Relaxed structures: P63/mmc Mg(10-10) on P42/n Zr3Ge(110)

5 cells of Mg(10-10) on 1 of Zr3Ge(110), with [0001] along [001]; the film is strained by +4.3% and −0.3% in the plane and −0.8% along its normal. The learned potential PET-MAD placed the film on the substrate, for up to three pairs of terminations. DFT then relaxed up to 6 Å on each side of the interface, with the rest of the substrate held and the rest of the film rigid, and the same atoms of each slab alone.

The interface (Ge16Mg50Zr48), relaxed in r2SCAN+rVV10:
114
Lattice="5.4603 0 0 0 15.6675 0 0 0 40.96" pbc="T T F"
Zr 5.369 3.67 6.697
Zr 2.815 11.502 6.697
Ge 4.033 1.313 6.962
Ge 4.154 9.147 6.963
Zr 1.338 0.898 7.541
Ge 1.278 5.941 7.538
Zr 1.389 8.734 7.541
Ge 1.444 13.775 7.535
Zr 4.053 6.568 7.955
Zr 4.131 14.402 7.952
Zr 2.726 3.659 8.127
Zr 0.005 11.492 8.131
Zr 0.051 4.201 9.688
Zr 2.679 12.034 9.685
Zr 4.283 1.319 9.776
Zr 3.916 9.15 9.776
Ge 1.595 1.923 10.15
Zr 1.519 6.976 10.162
Ge 1.142 9.756 10.152
Zr 1.213 14.808 10.161
Ge 4.293 6.563 10.785
Ge 3.9 14.396 10.783
Zr 2.917 4.106 11.344
Zr 5.278 11.938 11.341
Zr 2.769 0.813 12.514
Zr 5.421 8.647 12.514
Zr 0.182 2.442 12.602
Zr 2.548 10.276 12.602
Zr 0.182 5.392 12.985
Zr 2.548 13.226 12.985
Zr 2.769 7.02 13.073
Zr 5.421 14.854 13.073
Zr 2.912 3.726 14.268
Zr 5.278 11.559 14.268
Ge 4.296 1.278 14.783
Ge 3.894 9.112 14.783
Zr 1.521 0.885 15.408
Ge 1.566 5.906 15.432
Zr 1.209 8.719 15.408
Ge 1.164 13.74 15.432
Zr 4.251 6.531 15.825
Zr 3.939 14.364 15.825
Zr 0.039 3.638 15.897
Zr 2.691 11.472 15.897
Zr 0.069 12.018 17.512
Zr 3.955 1.312 17.618
Zr 2.701 4.197 17.573
Zr 4.225 9.131 17.595
Ge 1.159 1.953 18.009
Zr 1.194 6.915 18.009
Ge 1.567 9.739 17.992
Zr 1.582 14.76 18.023
Ge 3.884 6.551 18.639
Ge 4.351 14.362 18.628
Zr 2.942 11.903 19.233
Zr 5.241 4.07 19.379
Zr 5.381 10.296 20.225
Zr 0.06 0.718 20.32
Zr 2.675 2.4 20.385
Zr 2.693 8.646 20.419
Zr 2.269 5.481 20.645
Zr 0.51 13.208 20.628
Zr 5.433 7.438 20.751
Zr 2.809 14.976 20.881
Mg 3.851 11.981 22.364
Mg 4.936 2.677 22.538
Mg 4.654 5.548 22.775
Mg 1.365 10.477 23.025
Mg 4.883 15.081 22.99
Mg 4.249 8.954 23.07
Mg 1.805 7.222 23.345
Mg 2.099 1.04 23.399
Mg 2.069 4.086 23.518
Mg 1.848 13.606 23.651
Mg 4.718 1.07 25.448
Mg 4.765 4.116 25.43
Mg 4.746 7.246 25.446
Mg 4.722 10.513 25.476
Mg 4.634 13.527 25.465
Mg 2.015 8.87 26.079
Mg 2.022 5.734 26.231
Mg 1.968 11.981 26.24
Mg 2.004 2.585 26.266
Mg 1.936 15.144 26.27
Mg 4.703 2.593 28.099
Mg 4.703 5.726 28.099
Mg 4.703 8.86 28.099
Mg 4.703 11.993 28.099
Mg 4.703 15.127 28.099
Mg 1.973 1.026 28.998
Mg 1.973 4.16 28.998
Mg 1.973 7.293 28.998
Mg 1.973 10.427 28.998
Mg 1.973 13.56 28.998
Mg 4.706 1.027 30.852
Mg 4.706 4.16 30.852
Mg 4.706 7.294 30.852
Mg 4.706 10.427 30.852
Mg 4.706 13.561 30.852
Mg 1.977 2.593 31.668
Mg 1.977 5.726 31.668
Mg 1.977 8.86 31.668
Mg 1.977 11.993 31.668
Mg 1.977 15.127 31.668
Mg 4.709 2.591 33.624
Mg 4.709 5.724 33.624
Mg 4.709 8.858 33.624
Mg 4.709 11.991 33.624
Mg 4.709 15.125 33.624
Mg 1.979 1.025 34.325
Mg 1.979 4.158 34.325
Mg 1.979 7.292 34.325
Mg 1.979 10.425 34.325
Mg 1.979 13.559 34.325

The strained slab of P63/mmc Mg(10-10) alone (Mg50), relaxed in r2SCAN+rVV10:
50
Lattice="5.4603 0 0 0 15.6675 0 0 0 25.6" pbc="T T F"
Mg 4.719 2.606 7.029
Mg 4.719 5.739 7.029
Mg 4.719 8.873 7.029
Mg 4.719 12.006 7.029
Mg 4.719 15.14 7.029
Mg 1.988 1.039 7.716
Mg 1.988 4.172 7.716
Mg 1.988 7.306 7.716
Mg 1.988 10.439 7.716
Mg 1.988 13.573 7.716
Mg 4.715 1.039 9.702
Mg 4.715 4.173 9.702
Mg 4.715 7.306 9.702
Mg 4.715 10.44 9.702
Mg 4.715 13.573 9.702
Mg 1.984 2.606 10.504
Mg 1.984 5.739 10.504
Mg 1.984 8.873 10.504
Mg 1.984 12.007 10.504
Mg 1.984 15.14 10.504
Mg 4.712 2.606 12.349
Mg 4.712 5.739 12.349
Mg 4.712 8.873 12.349
Mg 4.712 12.006 12.349
Mg 4.712 15.14 12.349
Mg 1.981 1.039 13.249
Mg 1.981 4.173 13.249
Mg 1.981 7.306 13.249
Mg 1.981 10.44 13.249
Mg 1.981 13.573 13.249
Mg 4.715 1.04 15.103
Mg 4.715 4.173 15.103
Mg 4.715 7.306 15.103
Mg 4.715 10.44 15.103
Mg 4.715 13.573 15.103
Mg 1.986 2.606 15.919
Mg 1.986 5.739 15.919
Mg 1.986 8.873 15.919
Mg 1.986 12.006 15.919
Mg 1.986 15.139 15.919
Mg 4.718 2.604 17.874
Mg 4.718 5.737 17.874
Mg 4.718 8.871 17.874
Mg 4.718 12.004 17.874
Mg 4.718 15.138 17.874
Mg 1.988 1.038 18.575
Mg 1.988 4.171 18.575
Mg 1.988 7.305 18.575
Mg 1.988 10.438 18.575
Mg 1.988 13.572 18.575

The interface (Ge16Mg50Zr48), relaxed in r2SCAN+rVV10:
114
Lattice="5.4603 0 0 0 15.6675 0 0 0 40.32" pbc="T T F"
Zr 0.085 4.197 6.574
Zr 2.651 12.028 6.572
Zr 4.172 1.317 6.706
Zr 4.027 9.147 6.701
Ge 1.477 1.843 6.833
Ge 1.26 9.675 6.834
Zr 1.511 6.909 7.075
Zr 1.224 14.742 7.072
Ge 4.256 6.489 7.46
Ge 3.938 14.322 7.461
Zr 2.851 4.028 8.078
Zr 5.359 11.868 8.081
Zr 2.751 0.771 9.259
Zr 0.086 2.462 9.315
Zr 5.437 8.606 9.257
Zr 2.648 10.296 9.312
Zr 0.196 5.367 9.664
Zr 2.532 13.2 9.667
Zr 2.77 7.022 9.796
Zr 5.421 14.857 9.795
Zr 2.89 3.72 11.03
Zr 5.297 11.556 11.029
Ge 4.296 1.278 11.517
Ge 3.894 9.112 11.517
Zr 1.521 0.885 12.142
Zr 1.209 8.719 12.142
Ge 1.566 5.906 12.166
Ge 1.164 13.74 12.166
Zr 0.039 3.638 12.631
Zr 4.251 6.531 12.56
Zr 2.691 11.472 12.631
Zr 3.939 14.364 12.56
Zr 3.939 1.303 14.33
Zr 2.691 4.196 14.258
Zr 4.251 9.137 14.33
Zr 0.039 12.03 14.258
Ge 1.164 1.927 14.723
Zr 1.209 6.949 14.748
Ge 1.566 9.761 14.723
Zr 1.521 14.782 14.748
Ge 3.894 6.555 15.372
Ge 4.296 14.389 15.372
Zr 5.298 4.115 15.849
Zr 2.9 11.945 15.859
Zr 0.003 0.786 17.104
Zr 2.584 2.425 17.15
Zr 2.697 8.627 17.1
Zr 0.108 10.288 17.152
Zr 2.498 5.358 17.487
Zr 0.2 13.219 17.54
Zr 5.426 7.096 17.638
Zr 2.793 14.87 17.658
Zr 5.309 3.75 18.791
Zr 2.86 11.617 18.827
Ge 3.949 1.244 19.347
Ge 4.169 9.137 19.339
Zr 1.248 0.926 20.034
Ge 1.544 13.791 20.03
Ge 1.19 5.933 20.065
Zr 1.383 8.708 20.086
Zr 2.684 3.586 20.191
Zr 3.931 6.497 20.156
Zr 0.033 11.433 20.259
Zr 4.271 14.315 20.395
Mg 5.291 4.17 21.85
Mg 2.725 11.948 21.903
Mg 3.746 9.001 22.049
Mg 4.368 1.214 22.149
Mg 2.686 5.383 22.645
Mg 1.692 15.001 22.586
Mg 0.326 7.043 22.814
Mg 1.714 2.337 23.001
Mg 0.94 9.949 23.107
Mg 5.324 12.763 23.11
Mg 3.749 3.687 24.842
Mg 3.555 10.233 24.821
Mg 3.394 7.122 24.854
Mg 3.01 13.26 24.868
Mg 3.308 0.626 24.988
Mg 0.901 5.279 25.405
Mg 0.47 14.735 25.642
Mg 0.711 2.162 25.839
Mg 0.658 8.463 25.768
Mg 0.662 11.585 25.836
Mg 3.396 2.239 27.574
Mg 3.396 5.373 27.574
Mg 3.396 8.506 27.574
Mg 3.396 11.64 27.574
Mg 3.396 14.773 27.574
Mg 0.666 0.673 28.473
Mg 0.666 3.806 28.473
Mg 0.666 6.94 28.473
Mg 0.666 10.073 28.473
Mg 0.666 13.207 28.473
Mg 3.399 0.673 30.327
Mg 3.399 3.807 30.327
Mg 3.399 6.94 30.327
Mg 3.399 10.074 30.327
Mg 3.399 13.207 30.327
Mg 0.67 2.239 31.143
Mg 0.67 5.373 31.143
Mg 0.67 8.506 31.143
Mg 0.67 11.64 31.143
Mg 0.67 14.773 31.143
Mg 3.402 2.237 33.099
Mg 3.402 5.371 33.099
Mg 3.402 8.504 33.099
Mg 3.402 11.638 33.099
Mg 3.402 14.771 33.099
Mg 0.672 0.671 33.8
Mg 0.672 3.805 33.8
Mg 0.672 6.938 33.8
Mg 0.672 10.072 33.8
Mg 0.672 13.205 33.8

The interface (Ge16Mg50Zr48), relaxed in r2SCAN+rVV10:
114
Lattice="5.4603 0 0 0 15.6675 0 0 0 40.96" pbc="T T F"
Zr 2.821 0.603 6.769
Zr 5.354 8.438 6.765
Zr 0.449 2.366 7.028
Zr 2.269 10.187 7.027
Zr 2.666 7.13 7.261
Zr 0.069 14.964 7.26
Zr 5.426 5.409 7.404
Zr 2.752 13.25 7.4
Zr 2.867 3.726 8.388
Zr 5.321 11.561 8.389
Ge 4.323 1.289 8.995
Ge 3.863 9.123 8.995
Zr 1.565 0.881 9.617
Ge 1.556 5.9 9.638
Zr 1.162 8.71 9.615
Ge 1.171 13.735 9.639
Zr 4.208 6.554 10.011
Zr 3.978 14.39 10.013
Zr 0.038 3.64 10.072
Zr 2.686 11.471 10.067
Zr 2.691 4.196 11.735
Zr 0.039 12.03 11.735
Zr 3.939 1.303 11.806
Zr 4.251 9.137 11.806
Ge 1.164 1.927 12.2
Zr 1.209 6.949 12.224
Ge 1.566 9.761 12.2
Zr 1.521 14.782 12.224
Ge 3.894 6.555 12.849
Ge 4.296 14.389 12.849
Zr 5.278 4.108 13.363
Zr 2.912 11.942 13.363
Zr 5.421 0.813 14.559
Zr 2.548 2.442 14.647
Zr 2.769 8.647 14.559
Zr 0.182 10.276 14.647
Zr 2.548 5.392 15.029
Zr 0.182 13.226 15.029
Zr 5.421 7.02 15.117
Zr 2.769 14.854 15.117
Zr 5.286 3.743 16.302
Zr 2.917 11.568 16.306
Ge 3.898 1.277 16.829
Ge 4.297 9.105 16.825
Zr 1.21 0.876 17.434
Zr 1.523 8.707 17.433
Ge 1.181 5.923 17.497
Ge 1.558 13.749 17.481
Zr 2.698 3.647 17.948
Zr 3.959 6.521 17.9
Zr 4.242 14.356 17.875
Zr 0.037 11.481 17.955
Zr 4.21 1.303 19.618
Zr 0.082 4.18 19.57
Zr 3.989 9.137 19.605
Zr 2.667 12.011 19.555
Ge 1.531 1.872 20.009
Ge 1.195 9.716 19.989
Zr 1.494 6.945 20.114
Zr 1.246 14.754 20.072
Ge 4.246 6.582 20.679
Ge 3.946 14.397 20.651
Zr 2.939 4.111 20.994
Zr 5.268 11.928 21.067
Mg 0.054 2.37 22.343
Mg 2.641 10.149 22.261
Mg 2.721 0.814 22.481
Mg 5.441 8.695 22.51
Mg 0.303 5.319 22.591
Mg 2.405 13.157 22.586
Mg 5.338 14.741 22.96
Mg 2.909 6.876 23.107
Mg 3.091 3.681 23.883
Mg 4.614 11.601 23.913
Mg 0.926 0.879 25.218
Mg 0.766 7.04 25.287
Mg 1.239 10.152 25.266
Mg 0.521 3.927 25.43
Mg 1.032 13.337 25.468
Mg 3.708 14.869 25.848
Mg 3.78 8.722 25.895
Mg 3.427 5.567 26.247
Mg 3.517 2.281 26.39
Mg 3.551 11.799 26.504
Mg 0.779 2.368 28.083
Mg 0.779 5.502 28.083
Mg 0.779 8.635 28.083
Mg 0.779 11.768 28.083
Mg 0.779 14.902 28.083
Mg 3.509 0.801 28.983
Mg 3.509 3.935 28.983
Mg 3.509 7.068 28.983
Mg 3.509 10.202 28.983
Mg 3.509 13.335 28.983
Mg 0.783 0.802 30.837
Mg 0.783 3.935 30.837
Mg 0.783 7.069 30.837
Mg 0.783 10.202 30.837
Mg 0.783 13.336 30.837
Mg 3.514 2.368 31.652
Mg 3.514 5.501 31.652
Mg 3.514 8.635 31.652
Mg 3.514 11.768 31.652
Mg 3.514 14.902 31.652
Mg 0.785 2.366 33.608
Mg 0.785 5.499 33.608
Mg 0.785 8.633 33.608
Mg 0.785 11.766 33.608
Mg 0.785 14.9 33.608
Mg 3.516 0.8 34.309
Mg 3.516 3.933 34.309
Mg 3.516 7.067 34.309
Mg 3.516 10.2 34.309
Mg 3.516 13.334 34.309
